Relaxed structures from a DFT study of CH2NH2 adsorbed on Al/Sc-terminated Al3Sc(111)

They can include metastable forms and reference structures, such as a clean host or a free molecule. Learned potentials proposed many of the starting structures, and made any amorphous part.

A slab (Al48CH4NSc16), relaxed in rev-vdW-DF2 with the first 32 atoms held:
70
Lattice="11.5808 0 0 -5.7904 10.0292 0 0 0 22.5" pbc="T T F"
Sc 0 0 6
Al 2.895 0 6
Sc 5.79 0 6
Al 8.686 0 6
Al -1.448 2.507 6
Al 1.448 2.507 6
Al 4.343 2.507 6
Al 7.238 2.507 6
Sc -2.895 5.015 6
Al 0 5.015 6
Sc 2.895 5.015 6
Al 5.79 5.015 6
Al -4.343 7.522 6
Al -1.448 7.522 6
Al 1.448 7.522 6
Al 4.343 7.522 6
Al 1.448 0.836 8.364
Al 4.343 0.836 8.364
Al 7.238 0.836 8.364
Al 10.133 0.836 8.364
Sc 0 3.343 8.364
Al 2.895 3.343 8.364
Sc 5.79 3.343 8.364
Al 8.686 3.343 8.364
Al -1.448 5.85 8.364
Al 1.448 5.85 8.364
Al 4.343 5.85 8.364
Al 7.238 5.85 8.364
Sc -2.895 8.358 8.364
Al 0 8.358 8.364
Sc 2.895 8.358 8.364
Al 5.79 8.358 8.364
Sc 2.9 1.669 10.725
Sc 8.678 1.673 10.714
Al 1.437 4.161 10.746
Sc 5.764 6.692 10.688
Al -1.471 9.201 10.736
Al -0.002 1.723 10.776
Al 5.796 1.724 10.768
Al -1.449 4.168 10.768
Al 4.371 4.165 10.763
Al 7.231 4.19 10.8
Al -2.907 6.731 10.828
Sc -0.019 6.687 10.754
Al 2.883 6.727 10.771
Al -4.337 9.19 10.756
Al 1.458 9.182 10.758
Al 4.3 9.184 10.764
Sc 5.791 0.009 13.039
Sc 11.57 0.017 13.052
Al 0.094 4.89 13.09
Sc 2.917 5.013 13.055
Al 7.156 7.578 13.133
Al -1.418 2.517 13.207
Al 4.378 2.53 13.246
Al 7.222 2.517 13.237
Al 5.787 5.006 13.199
Sc -2.846 5.081 13.243
Al 1.459 7.554 13.235
Al -2.887 9.987 13.222
Al 2.881 10.017 13.248
Al 1.472 2.488 13.268
Al 4.312 7.542 13.252
Al -1.447 7.566 13.297
C -1.836 6.577 15.179
N -2.652 5.362 15.445
H -0.818 6.43 15.572
H -2.286 7.444 15.686
H 8.057 5.573 15.934
H -2.144 4.648 15.968

A slab (Al48CH4NSc16), relaxed in rev-vdW-DF2 with the first 32 atoms held:
70
Lattice="11.5808 0 0 -5.7904 10.0292 0 0 0 22.5" pbc="T T F"
Sc 0 0 6
Al 2.895 0 6
Sc 5.79 0 6
Al 8.686 0 6
Al -1.448 2.507 6
Al 1.448 2.507 6
Al 4.343 2.507 6
Al 7.238 2.507 6
Sc -2.895 5.015 6
Al 0 5.015 6
Sc 2.895 5.015 6
Al 5.79 5.015 6
Al -4.343 7.522 6
Al -1.448 7.522 6
Al 1.448 7.522 6
Al 4.343 7.522 6
Al 1.448 0.836 8.364
Al 4.343 0.836 8.364
Al 7.238 0.836 8.364
Al 10.133 0.836 8.364
Sc 0 3.343 8.364
Al 2.895 3.343 8.364
Sc 5.79 3.343 8.364
Al 8.686 3.343 8.364
Al -1.448 5.85 8.364
Al 1.448 5.85 8.364
Al 4.343 5.85 8.364
Al 7.238 5.85 8.364
Sc -2.895 8.358 8.364
Al 0 8.358 8.364
Sc 2.895 8.358 8.364
Al 5.79 8.358 8.364
Sc 2.901 1.692 10.705
Sc 8.681 1.682 10.713
Al 1.402 4.157 10.748
Al 4.366 4.174 10.748
Al -2.892 6.7 10.731
Sc -0.015 6.686 10.741
Al 2.868 6.7 10.734
Al 0.004 1.696 10.767
Al 5.794 1.72 10.767
Al -1.424 4.159 10.759
Al 7.209 4.18 10.761
Sc 5.771 6.717 10.814
Al -4.302 9.182 10.78
Al -1.47 9.192 10.768
Al 1.477 9.177 10.773
Al 4.308 9.202 10.762
Sc 5.811 0.006 13.045
Sc -2.893 5.016 13.045
Sc 2.866 4.977 13.008
Sc -5.753 10.001 13.054
Al 2.959 0.045 13.175
Al 8.701 0.001 13.202
Al -1.424 2.514 13.248
Al 1.429 2.494 13.247
Al 7.236 2.512 13.249
Al -0.015 4.963 13.242
Al 5.791 4.951 13.19
Al -1.48 7.542 13.248
Al 1.437 7.501 13.246
Al 4.375 2.518 13.254
Al 4.173 7.504 13.306
Al -4.27 7.564 13.253
C 6.284 8.401 14.965
N 4.998 7.66 15.21
H 6.078 9.481 15.17
H 5.192 6.716 15.569
H -4.55 8.153 15.738
H 4.395 8.137 15.893
